Relaxed structures from a DFT study of interstitial N at the (211) twin boundary in C11b MoSi2

They can include metastable forms and reference structures, such as a clean host or a free molecule. Learned potentials proposed many of the starting structures, and made any amorphous part.

A periodic cell (Mo54NSi108), relaxed in r2SCAN with the first 27 atoms held:
163
Lattice="9.3072 3.9741 0 -2.8638 7.9482 0 0 0 25.7905" pbc="T T T"
Si 2.416 1.408 0
Mo 4.375 2.888 0
Si -0.39 4.099 0
Si 6.769 4.099 0
Si 4.564 5.382 0
Mo -0.637 6.862 0
Mo 6.523 6.862 0
Si 1.757 8.073 0
Si 6.712 9.357 0
Si 1.405 5.664 1.226
Si 8.564 5.664 1.226
Si 3.553 9.638 1.226
Mo 1.447 3.079 1.564
Mo 3.594 7.053 1.564
Mo 5.742 11.027 1.564
Si 3.587 4.451 1.991
Si -1.425 8.425 1.991
Si 5.735 8.425 1.991
Si 3.587 4.451 23.8
Si -1.425 8.425 23.8
Si 5.735 8.425 23.8
Mo 1.447 3.079 24.226
Mo 3.594 7.053 24.226
Mo 5.742 11.027 24.226
Si 1.405 5.664 24.564
Si 8.564 5.664 24.564
Si 3.553 9.638 24.564
Si 3.616 1.919 2.433
Si -1.396 5.893 2.435
Si 5.763 5.895 2.435
Mo 5.719 3.322 2.939
Mo 0.708 7.295 2.939
Mo 7.867 7.296 2.94
Si 0.691 4.713 3.415
Si 7.851 4.714 3.416
Si 2.84 8.687 3.415
Si 0.723 2.186 3.837
Si 2.873 6.158 3.836
Si 5.02 10.134 3.838
Mo 2.866 3.58 4.323
Mo -2.145 7.555 4.325
Mo 5.012 7.555 4.325
Si 5.008 4.992 4.813
Si -0.004 8.964 4.811
Si 7.154 8.964 4.817
Si 5.022 2.453 5.236
Si 0.01 6.425 5.238
Si 7.167 6.428 5.242
Mo 0.002 3.849 5.74
Mo 7.16 3.846 5.738
Mo 2.152 7.818 5.74
Si -0.002 1.269 6.195
Si 2.148 5.24 6.198
Si 4.297 9.216 6.201
Si 2.149 2.706 6.659
Si 4.299 6.683 6.668
Si 6.444 10.656 6.662
Mo 4.297 4.102 7.132
Mo -0.71 8.081 7.136
Mo 6.437 8.079 7.136
Si -0.722 5.495 7.626
Si 6.433 5.5 7.626
Si 1.441 9.47 7.592
Si 1.444 6.929 8.05
Si -0.717 2.962 8.057
Si 6.45 2.959 8.054
Mo 1.446 4.359 8.545
Mo 8.583 4.371 8.523
Mo 3.573 8.342 8.558
Si 1.42 1.794 9.009
Si 3.58 5.758 9.038
Si 5.72 9.743 9.032
Si 3.608 3.228 9.425
Si -1.436 7.206 9.436
Si 5.756 7.215 9.469
Mo -1.412 4.645 9.934
Mo 5.732 4.625 9.934
Mo 0.72 8.579 9.96
Si 0.714 5.998 10.393
Si 7.832 6.032 10.418
Si 2.853 10.003 10.443
Si 0.71 3.492 10.891
Si 7.871 3.519 10.878
Si 2.912 7.455 10.898
Mo 0.643 0.92 11.29
Mo 2.857 4.835 11.325
Mo 5.024 8.857 11.32
Si 2.989 2.311 11.677
Si -2.128 6.292 11.687
Si 5.056 6.251 11.676
Si -0.002 7.692 12.266
N 1.984 1.187 12.925
Si -0.382 2.651 12.886
Si 4.71 3.808 12.941
Mo -0.058 5.128 12.866
Mo 7.037 5.077 12.892
Si 6.813 7.877 12.934
Mo 2.216 9.021 12.877
Si 4.097 10.534 12.897
Si 2.02 6.502 12.953
Si 2.976 2.202 14.147
Si 5.023 6.25 14.134
Si -2.149 6.283 14.141
Mo 0.587 0.912 14.486
Mo 2.849 4.798 14.473
Mo 4.994 8.844 14.483
Si 0.704 3.476 14.903
Si 7.847 3.506 14.928
Si 2.863 7.476 14.935
Si 0.667 6.037 15.332
Si 7.826 6.027 15.379
Si 2.829 10 15.361
Mo -1.43 4.624 15.847
Mo 5.72 4.618 15.851
Mo 0.736 8.599 15.918
Si -1.411 7.216 16.307
Si 5.742 7.205 16.334
Si 3.591 3.213 16.377
Si 1.411 1.786 16.777
Si 3.562 5.748 16.754
Si 5.719 9.739 16.763
Mo 1.425 4.36 17.241
Mo 3.577 8.332 17.246
Mo 8.577 4.362 17.265
Si -0.723 2.955 17.736
Si 6.442 2.951 17.743
Si 1.433 6.912 17.744
Si -0.733 5.495 18.152
Si 6.428 5.492 18.166
Si 1.425 9.464 18.183
Mo 4.292 4.099 18.667
Mo -0.728 8.071 18.661
Mo 6.435 8.073 18.659
Si 2.141 2.704 19.126
Si 4.292 6.677 19.122
Si 6.441 10.651 19.127
Si -0.007 1.265 19.593
Si 2.141 5.235 19.591
Si 4.291 9.211 19.592
Mo -0.003 3.844 20.052
Mo 7.156 3.842 20.055
Mo 2.147 7.813 20.056
Si 0.004 6.421 20.547
Si 7.163 6.423 20.548
Si 5.016 2.448 20.553
Si 5.004 4.989 20.977
Si -0.009 8.961 20.971
Si 7.151 8.962 20.971
Mo 2.863 3.577 21.469
Mo -2.15 7.552 21.47
Mo 5.011 7.552 21.469
Si 0.721 2.183 21.951
Si 2.869 6.157 21.952
Si 5.017 10.131 21.952
Si 0.689 4.712 22.372
Si 7.849 4.713 22.374
Si 2.838 8.686 22.375
Mo 5.718 3.321 22.855
Mo 0.705 7.294 22.854
Mo 7.866 7.294 22.853
Si 3.613 1.917 23.352
Si -1.398 5.892 23.351
Si 5.762 5.893 23.353

A periodic cell (Mo54NSi108), relaxed in r2SCAN with the first 27 atoms held:
163
Lattice="9.3072 3.9741 0 -2.8638 7.9482 0 0 0 25.7905" pbc="T T T"
Si 2.416 1.408 0
Mo 4.375 2.888 0
Si -0.39 4.099 0
Si 6.769 4.099 0
Si 4.564 5.382 0
Mo -0.637 6.862 0
Mo 6.523 6.862 0
Si 1.757 8.073 0
Si 6.712 9.357 0
Si 1.405 5.664 1.226
Si 8.564 5.664 1.226
Si 3.553 9.638 1.226
Mo 1.447 3.079 1.564
Mo 3.594 7.053 1.564
Mo 5.742 11.027 1.564
Si 3.587 4.451 1.991
Si -1.425 8.425 1.991
Si 5.735 8.425 1.991
Si 3.587 4.451 23.8
Si -1.425 8.425 23.8
Si 5.735 8.425 23.8
Mo 1.447 3.079 24.226
Mo 3.594 7.053 24.226
Mo 5.742 11.027 24.226
Si 1.405 5.664 24.564
Si 8.564 5.664 24.564
Si 3.553 9.638 24.564
Si 3.614 1.915 2.437
Si -1.398 5.889 2.438
Si 5.761 5.89 2.439
Mo 5.717 3.315 2.944
Mo 0.706 7.29 2.943
Mo 7.865 7.289 2.943
Si 0.69 4.706 3.417
Si 7.849 4.707 3.419
Si 2.838 8.68 3.418
Si 0.722 2.177 3.84
Si 2.871 6.151 3.838
Si 5.017 10.126 3.84
Mo 2.862 3.57 4.326
Mo -2.148 7.545 4.329
Mo 5.008 7.545 4.326
Si 5.004 4.979 4.822
Si -0.008 8.953 4.82
Si 7.15 8.953 4.821
Si 5.017 2.441 5.243
Si 0.007 6.413 5.241
Si 7.163 6.414 5.245
Mo -0.002 3.833 5.743
Mo 7.16 3.834 5.748
Mo 2.148 7.805 5.747
Si -0.004 1.251 6.204
Si 2.146 5.225 6.202
Si 4.291 9.201 6.205
Si 2.145 2.692 6.67
Si 4.293 6.666 6.67
Si 6.44 10.641 6.671
Mo 4.29 4.082 7.142
Mo -0.714 8.063 7.145
Mo 6.427 8.061 7.135
Si -0.724 5.475 7.62
Si 6.429 5.478 7.631
Si 1.429 9.45 7.61
Si -0.72 2.939 8.056
Si 6.444 2.941 8.063
Si 1.432 6.911 8.06
Mo 1.44 4.337 8.546
Mo 8.593 4.349 8.56
Mo 3.561 8.323 8.567
Si 1.422 1.768 9.025
Si 3.571 5.734 9.034
Si 5.707 9.712 9.031
Si -1.441 7.169 9.45
Si 3.6 3.202 9.472
Si 5.74 7.183 9.463
Mo -1.425 4.591 9.902
Mo 5.727 4.604 9.934
Mo 0.694 8.549 10
Si 0.69 5.967 10.426
Si 7.822 6.01 10.438
Si 2.826 9.981 10.449
Si 0.701 3.462 10.867
Si 7.853 3.473 10.894
Si 2.876 7.422 10.891
Mo 0.635 0.896 11.329
Mo 2.852 4.833 11.314
Mo 5.004 8.827 11.325
Si 2.853 2.285 11.711
Si -2.158 6.143 11.656
Si 5.038 6.23 11.674
Si 0.049 7.627 12.307
Mo -0.036 5 12.819
Si -0.371 2.604 12.887
Si 4.672 3.814 12.927
Mo 7.032 5.043 12.891
Si 6.82 7.823 12.918
Mo 2.071 8.994 12.884
Si 4.004 10.511 12.895
Si 2.003 6.458 12.955
N -1.596 7.626 12.986
Si 2.859 2.242 14.125
Si -2.113 6.249 14.121
Si 5.03 6.262 14.129
Mo 0.628 0.96 14.49
Mo 2.866 4.833 14.488
Mo 5.015 8.864 14.463
Si 0.693 3.503 14.909
Si 7.863 3.501 14.901
Si 2.862 7.48 14.923
Si 0.692 6.036 15.336
Si 7.814 6.052 15.356
Si 2.823 10.011 15.351
Mo 5.734 4.635 15.849
Mo -1.433 4.646 15.852
Mo 0.729 8.608 15.873
Si 3.604 3.224 16.334
Si -1.417 7.232 16.319
Si 5.747 7.222 16.332
Si 1.427 1.813 16.768
Si 3.577 5.764 16.759
Si 5.716 9.757 16.761
Mo 1.432 4.384 17.238
Mo 8.589 4.389 17.235
Mo 3.583 8.35 17.231
Si -0.718 2.979 17.729
Si 6.449 2.969 17.732
Si 1.435 6.937 17.735
Si -0.725 5.513 18.157
Si 6.433 5.508 18.16
Si 1.427 9.477 18.162
Mo 4.295 4.111 18.657
Mo -0.72 8.089 18.654
Mo 6.437 8.093 18.654
Si 2.149 2.719 19.12
Si 4.297 6.691 19.119
Si 6.444 10.671 19.117
Si -0.003 1.278 19.584
Si 2.148 5.249 19.586
Si 4.294 9.225 19.587
Mo 0.002 3.856 20.046
Mo 7.161 3.856 20.046
Mo 2.152 7.827 20.047
Si 5.02 2.458 20.545
Si 0.008 6.434 20.545
Si 7.168 6.435 20.543
Si 5.006 4.997 20.97
Si -0.005 8.971 20.968
Si 7.153 8.973 20.968
Mo 2.865 3.586 21.465
Mo -2.147 7.561 21.465
Mo 5.013 7.56 21.465
Si 0.724 2.19 21.948
Si 2.872 6.163 21.949
Si 5.02 10.138 21.949
Si 0.691 4.718 22.371
Si 7.851 4.718 22.371
Si 2.84 8.692 22.372
Mo 5.72 3.325 22.851
Mo 0.708 7.299 22.851
Mo 7.867 7.299 22.85
Si 3.614 1.922 23.349
Si -1.397 5.896 23.349
Si 5.762 5.897 23.35

A periodic cell (Mo54NSi108), relaxed in r2SCAN with the first 27 atoms held:
163
Lattice="9.3072 3.9741 0 -2.8638 7.9482 0 0 0 25.7905" pbc="T T T"
Si 2.416 1.408 0
Mo 4.375 2.888 0
Si -0.39 4.099 0
Si 6.769 4.099 0
Si 4.564 5.382 0
Mo -0.637 6.862 0
Mo 6.523 6.862 0
Si 1.757 8.073 0
Si 6.712 9.357 0
Si 1.405 5.664 1.226
Si 8.564 5.664 1.226
Si 3.553 9.638 1.226
Mo 1.447 3.079 1.564
Mo 3.594 7.053 1.564
Mo 5.742 11.027 1.564
Si 3.587 4.451 1.991
Si -1.425 8.425 1.991
Si 5.735 8.425 1.991
Si 3.587 4.451 23.8
Si -1.425 8.425 23.8
Si 5.735 8.425 23.8
Mo 1.447 3.079 24.226
Mo 3.594 7.053 24.226
Mo 5.742 11.027 24.226
Si 1.405 5.664 24.564
Si 8.564 5.664 24.564
Si 3.553 9.638 24.564
Si 3.616 1.918 2.438
Si -1.396 5.891 2.439
Si 5.763 5.891 2.439
Mo 5.72 3.319 2.942
Mo 0.707 7.292 2.942
Mo 7.868 7.292 2.943
Si 0.692 4.71 3.419
Si 7.852 4.71 3.419
Si 2.841 8.683 3.419
Si 0.725 2.181 3.841
Si 2.874 6.153 3.838
Si 5.02 10.129 3.84
Mo 2.865 3.575 4.326
Mo -2.144 7.55 4.331
Mo 5.014 7.549 4.326
Si 5.006 4.985 4.824
Si -0.003 8.959 4.818
Si 7.155 8.958 4.821
Si 5.023 2.446 5.239
Si 0.012 6.418 5.244
Si 7.169 6.419 5.246
Mo 0.003 3.838 5.747
Mo 7.166 3.839 5.747
Mo 2.154 7.811 5.742
Si 0.002 1.259 6.204
Si 2.149 5.233 6.208
Si 4.298 9.208 6.202
Si 2.152 2.7 6.67
Si 4.299 6.673 6.67
Si 6.445 10.644 6.668
Mo 4.296 4.094 7.137
Mo -0.706 8.073 7.146
Mo 6.438 8.069 7.138
Si -0.716 5.48 7.63
Si 6.435 5.486 7.632
Si 1.44 9.478 7.587
Si -0.711 2.943 8.06
Si 6.448 2.949 8.059
Si 1.437 6.922 8.071
Mo 1.443 4.349 8.557
Mo 8.598 4.357 8.556
Mo 3.565 8.335 8.56
Si 1.424 1.785 9.018
Si 3.58 5.742 9.028
Si 5.719 9.723 9.032
Si -1.434 7.154 9.438
Si 3.606 3.186 9.495
Si 5.758 7.189 9.465
Mo -1.423 4.599 9.928
Mo 5.739 4.615 9.934
Mo 0.711 8.54 9.941
Si 0.696 5.992 10.431
Si 7.846 6.021 10.442
Si 2.845 9.996 10.44
Si 0.714 3.471 10.888
Si 7.87 3.486 10.889
Si 2.893 7.434 10.884
Mo 0.69 0.856 11.315
Mo 2.867 4.851 11.315
Mo 5.008 8.824 11.312
Si -2.14 6.222 11.655
Si 5.061 6.242 11.673
Si 2.828 2.389 11.855
N -0.018 8.542 11.899
Si -0.252 2.563 12.901
Si 4.698 3.848 12.948
Mo -0.068 5.071 12.924
Mo 7.09 5.057 12.895
Si 1.953 6.501 12.875
Si 6.844 7.815 12.894
Mo 2.096 9.018 12.887
Si 4.034 10.508 12.878
Si -0.205 7.664 13.43
Si -2.169 6.265 14.1
Si 5.041 6.27 14.114
Si 2.786 2.371 14.165
Mo 0.661 0.898 14.505
Mo 2.843 4.891 14.497
Mo 5.003 8.851 14.465
Si 0.678 3.516 14.921
Si 7.851 3.501 14.893
Si 2.876 7.473 14.897
Si 2.818 10.007 15.324
Si 0.698 6.019 15.38
Si 7.816 6.041 15.36
Mo 5.723 4.634 15.846
Mo 0.695 8.593 15.788
Mo -1.432 4.642 15.854
Si 3.596 3.243 16.336
Si -1.443 7.202 16.347
Si 5.743 7.218 16.323
Si 1.406 1.802 16.77
Si 3.571 5.776 16.764
Si 5.705 9.745 16.752
Mo 8.576 4.374 17.241
Mo 3.562 8.354 17.229
Mo 1.428 4.375 17.254
Si -0.724 2.968 17.731
Si 6.439 2.965 17.727
Si 1.427 6.945 17.729
Si -0.73 5.501 18.164
Si 6.426 5.503 18.16
Si 1.423 9.476 18.173
Mo -0.72 8.088 18.646
Mo 4.288 4.109 18.652
Mo 6.429 8.084 18.651
Si 2.142 2.715 19.123
Si 4.29 6.69 19.12
Si 6.435 10.662 19.12
Si -0.011 1.272 19.585
Si 2.14 5.248 19.589
Si 4.288 9.222 19.585
Mo -0.006 3.851 20.048
Mo 7.154 3.85 20.046
Mo 2.145 7.825 20.044
Si 5.015 2.457 20.547
Si 0.003 6.43 20.547
Si 7.161 6.43 20.545
Si 5.002 4.995 20.971
Si -0.011 8.969 20.972
Si 7.149 8.968 20.969
Mo 2.861 3.584 21.465
Mo -2.15 7.558 21.461
Mo 5.008 7.558 21.464
Si 0.72 2.188 21.95
Si 5.016 10.136 21.95
Si 2.869 6.162 21.952
Si 0.688 4.716 22.372
Si 7.848 4.716 22.371
Si 2.837 8.69 22.372
Mo 5.716 3.323 22.85
Mo 0.705 7.297 22.849
Mo 7.864 7.297 22.85
Si 3.613 1.921 23.352
Si -1.399 5.895 23.35
Si 5.76 5.895 23.351

A periodic cell (Mo54NSi108), relaxed in r2SCAN with the first 27 atoms held:
163
Lattice="9.3072 3.9741 0 -2.8638 7.9482 0 0 0 25.7905" pbc="T T T"
Si 2.416 1.408 0
Mo 4.375 2.888 0
Si -0.39 4.099 0
Si 6.769 4.099 0
Si 4.564 5.382 0
Mo -0.637 6.862 0
Mo 6.523 6.862 0
Si 1.757 8.073 0
Si 6.712 9.357 0
Si 1.405 5.664 1.226
Si 8.564 5.664 1.226
Si 3.553 9.638 1.226
Mo 1.447 3.079 1.564
Mo 3.594 7.053 1.564
Mo 5.742 11.027 1.564
Si 3.587 4.451 1.991
Si -1.425 8.425 1.991
Si 5.735 8.425 1.991
Si 3.587 4.451 23.8
Si -1.425 8.425 23.8
Si 5.735 8.425 23.8
Mo 1.447 3.079 24.226
Mo 3.594 7.053 24.226
Mo 5.742 11.027 24.226
Si 1.405 5.664 24.564
Si 8.564 5.664 24.564
Si 3.553 9.638 24.564
Si 3.615 1.919 2.438
Si -1.398 5.893 2.44
Si 5.762 5.894 2.439
Mo 5.72 3.321 2.942
Mo 0.707 7.295 2.939
Mo 7.866 7.294 2.941
Si 0.69 4.712 3.418
Si 7.851 4.713 3.42
Si 2.84 8.687 3.418
Si 0.722 2.184 3.841
Si 2.872 6.159 3.839
Si 5.019 10.133 3.842
Mo 2.865 3.578 4.324
Mo -2.148 7.552 4.326
Mo 5.012 7.553 4.326
Si 5.007 4.99 4.819
Si -0.005 8.962 4.819
Si 7.152 8.963 4.824
Si 5.02 2.45 5.244
Si 0.007 6.424 5.243
Si 7.165 6.424 5.248
Mo 0.001 3.843 5.742
Mo 7.162 3.845 5.75
Mo 2.15 7.818 5.741
Si -0.002 1.264 6.206
Si 2.147 5.241 6.196
Si 4.294 9.213 6.208
Si 2.148 2.705 6.663
Si 4.297 6.681 6.673
Si 6.443 10.655 6.677
Mo 4.295 4.101 7.132
Mo -0.721 8.074 7.134
Mo 6.438 8.075 7.138
Si -0.729 5.495 7.626
Si 6.434 5.493 7.64
Si 1.43 9.466 7.627
Si -0.718 2.951 8.056
Si 6.446 2.958 8.064
Si 1.436 6.93 8.056
Mo 1.432 4.369 8.536
Mo 8.593 4.372 8.565
Mo 3.578 8.337 8.556
Si 1.439 1.781 9.021
Si 3.574 5.762 9.033
Si 5.707 9.734 9.044
Si 3.597 3.23 9.432
Si -1.41 7.195 9.462
Si 5.749 7.205 9.471
Mo -1.431 4.623 9.927
Mo 5.728 4.618 9.95
Mo 0.722 8.595 9.928
Si 0.679 6.031 10.438
Si 2.826 9.993 10.441
Si 7.832 6.019 10.471
Si 0.668 3.528 10.797
Si 7.874 3.497 10.915
Si 2.853 7.464 10.894
Mo 0.732 0.824 11.324
Mo 2.846 4.852 11.3
Mo 4.98 8.84 11.329
Si 2.957 2.301 11.659
Si -2.129 6.232 11.668
Si 5.029 6.255 11.663
N 1.609 2.03 12.895
Si -0.174 2.593 12.895
Si 4.676 3.852 12.895
Mo -0.067 5.038 12.895
Mo 7.05 5.085 12.895
Si 1.918 6.498 12.895
Si -0.302 7.648 12.895
Si 6.827 7.808 12.896
Mo 2.057 9.01 12.895
Si 4.007 10.52 12.895
Si 2.957 2.301 14.131
Si -2.13 6.232 14.122
Si 5.028 6.254 14.128
Mo 0.731 0.824 14.466
Mo 2.845 4.852 14.49
Mo 4.979 8.84 14.461
Si 7.873 3.497 14.876
Si 2.852 7.464 14.896
Si 0.668 3.528 14.993
Si 7.831 6.019 15.319
Si 2.825 9.993 15.35
Si 0.678 6.031 15.352
Mo 5.728 4.617 15.841
Mo -1.432 4.623 15.863
Mo 0.721 8.595 15.863
Si -1.41 7.195 16.329
Si 5.748 7.205 16.319
Si 3.596 3.23 16.359
Si 5.707 9.734 16.746
Si 1.438 1.781 16.769
Si 3.573 5.762 16.757
Mo 8.593 4.372 17.225
Mo 3.577 8.337 17.234
Mo 1.431 4.369 17.254
Si -0.718 2.951 17.734
Si 6.446 2.958 17.726
Si 1.435 6.929 17.734
Si -0.729 5.494 18.165
Si 6.434 5.493 18.15
Si 1.429 9.466 18.164
Mo 4.295 4.101 18.658
Mo -0.721 8.074 18.656
Mo 6.437 8.074 18.652
Si 2.148 2.705 19.127
Si 4.296 6.68 19.118
Si 6.443 10.655 19.113
Si -0.002 1.264 19.584
Si 2.146 5.241 19.595
Si 4.293 9.213 19.582
Mo 0 3.843 20.048
Mo 7.161 3.845 20.04
Mo 2.149 7.818 20.049
Si 5.019 2.45 20.546
Si 0.007 6.424 20.547
Si 7.165 6.425 20.542
Si 5.007 4.99 20.971
Si -0.006 8.962 20.971
Si 7.152 8.963 20.967
Mo 2.865 3.579 21.466
Mo -2.148 7.553 21.464
Mo 5.011 7.553 21.465
Si 0.722 2.183 21.95
Si 5.019 10.132 21.948
Si 2.871 6.158 21.951
Si 0.69 4.712 22.372
Si 7.851 4.713 22.37
Si 2.84 8.687 22.372
Mo 5.72 3.321 22.849
Mo 7.866 7.294 22.849
Mo 0.707 7.295 22.851
Si -1.398 5.893 23.35
Si 3.615 1.919 23.352
Si 5.762 5.894 23.35

A periodic cell (Mo54NSi108), relaxed in r2SCAN with the first 27 atoms held:
163
Lattice="9.3072 3.9741 0 -2.8638 7.9482 0 0 0 25.7905" pbc="T T T"
Si 2.416 1.408 0
Mo 4.375 2.888 0
Si -0.39 4.099 0
Si 6.769 4.099 0
Si 4.564 5.382 0
Mo -0.637 6.862 0
Mo 6.523 6.862 0
Si 1.757 8.073 0
Si 6.712 9.357 0
Si 1.405 5.664 1.226
Si 8.564 5.664 1.226
Si 3.553 9.638 1.226
Mo 1.447 3.079 1.564
Mo 3.594 7.053 1.564
Mo 5.742 11.027 1.564
Si 3.587 4.451 1.991
Si -1.425 8.425 1.991
Si 5.735 8.425 1.991
Si 3.587 4.451 23.8
Si -1.425 8.425 23.8
Si 5.735 8.425 23.8
Mo 1.447 3.079 24.226
Mo 3.594 7.053 24.226
Mo 5.742 11.027 24.226
Si 1.405 5.664 24.564
Si 8.564 5.664 24.564
Si 3.553 9.638 24.564
Si 3.614 1.92 2.435
Si -1.4 5.893 2.437
Si 5.76 5.893 2.439
Mo 5.715 3.32 2.946
Mo 0.705 7.294 2.943
Mo 7.863 7.294 2.946
Si 0.688 4.711 3.417
Si 7.846 4.712 3.42
Si 2.836 8.685 3.419
Si 0.719 2.184 3.838
Si 2.868 6.158 3.838
Si 5.014 10.132 3.84
Mo 2.858 3.58 4.329
Mo -2.151 7.553 4.332
Mo 5.006 7.554 4.331
Si 4.999 4.99 4.822
Si -0.01 8.964 4.81
Si 7.147 8.962 4.818
Si 5.013 2.453 5.245
Si 0.004 6.424 5.238
Si 7.158 6.425 5.248
Mo -0.007 3.844 5.748
Mo 7.154 3.845 5.75
Mo 2.141 7.816 5.753
Si -0.013 1.266 6.202
Si 2.142 5.24 6.208
Si 4.283 9.213 6.207
Si 2.141 2.708 6.668
Si 4.287 6.681 6.675
Si 6.429 10.65 6.664
Mo 4.284 4.098 7.147
Mo -0.714 8.083 7.137
Mo 6.428 8.078 7.147
Si -0.715 5.478 7.614
Si 6.422 5.499 7.634
Si 1.423 9.47 7.601
Si -0.72 2.958 8.065
Si 6.44 2.958 8.067
Si 1.423 6.935 8.08
Mo 1.436 4.35 8.559
Mo 8.578 4.375 8.558
Mo 3.54 8.344 8.565
Si 1.412 1.795 9.025
Si 3.578 5.763 9.045
Si 5.687 9.726 9.052
Si -1.486 7.165 9.331
Si 3.608 3.224 9.466
Si 5.747 7.211 9.476
Mo 5.739 4.618 9.932
Mo -1.418 4.65 9.943
Mo 0.639 8.54 10.071
Si 0.711 5.98 10.442
Si 7.798 6.039 10.44
Si 2.83 9.997 10.463
Si 0.725 3.49 10.911
Si 7.912 3.486 10.909
Si 2.895 7.477 10.922
Mo 0.729 0.912 11.309
Mo 2.884 4.869 11.317
Mo 4.994 8.821 11.321
Si 2.944 2.383 11.719
Si -1.947 6.329 11.673
Si 5.061 6.251 11.676
N -0.506 7.679 11.761
Si -0.251 2.563 12.907
Si 4.725 3.84 12.946
Mo -0.028 5.022 12.939
Mo 7.097 5.06 12.893
Si 1.978 6.511 12.893
Si 6.856 7.825 12.897
Mo 2.126 9.053 12.922
Si 4.071 10.516 12.892
Si -0.083 7.733 13.472
Si 2.846 2.291 14.089
Si -2.152 6.257 14.076
Si 5.061 6.261 14.113
Mo 0.689 0.898 14.499
Mo 2.863 4.857 14.475
Mo 5.017 8.845 14.467
Si 0.711 3.491 14.908
Si 7.88 3.494 14.899
Si 2.901 7.462 14.911
Si 2.849 10.006 15.338
Si 0.705 6.008 15.362
Si 7.834 6.034 15.359
Mo -1.418 4.636 15.846
Mo 5.74 4.626 15.843
Mo 0.724 8.584 15.813
Si 3.611 3.225 16.322
Si -1.427 7.189 16.341
Si 5.758 7.209 16.322
Si 1.427 1.789 16.763
Si 3.585 5.756 16.755
Si 5.724 9.736 16.752
Mo 1.446 4.361 17.242
Mo 8.593 4.367 17.237
Mo 3.58 8.343 17.232
Si -0.707 2.961 17.725
Si 6.454 2.959 17.727
Si 1.443 6.932 17.729
Si -0.715 5.492 18.158
Si 6.44 5.496 18.157
Si 1.437 9.468 18.176
Mo 4.3 4.1 18.649
Mo -0.708 8.078 18.647
Mo 6.443 8.077 18.649
Si 2.153 2.708 19.118
Si 4.302 6.681 19.118
Si 6.448 10.655 19.118
Si 0.001 1.267 19.582
Si 2.151 5.239 19.585
Si 4.3 9.215 19.584
Mo 0.005 3.845 20.045
Mo 7.165 3.845 20.045
Mo 2.155 7.818 20.044
Si 5.024 2.452 20.546
Si 0.012 6.424 20.545
Si 7.17 6.426 20.543
Si 5.009 4.989 20.968
Si -0.003 8.963 20.969
Si 7.157 8.963 20.967
Mo 2.868 3.579 21.464
Mo -2.144 7.554 21.461
Mo 5.015 7.553 21.463
Si 0.725 2.185 21.948
Si 5.021 10.133 21.949
Si 2.874 6.158 21.95
Si 0.693 4.713 22.37
Si 7.852 4.713 22.37
Si 2.841 8.687 22.371
Mo 5.72 3.321 22.849
Mo 0.709 7.295 22.849
Mo 7.868 7.295 22.849
Si -1.397 5.893 23.349
Si 5.763 5.893 23.349
Si 3.615 1.919 23.35
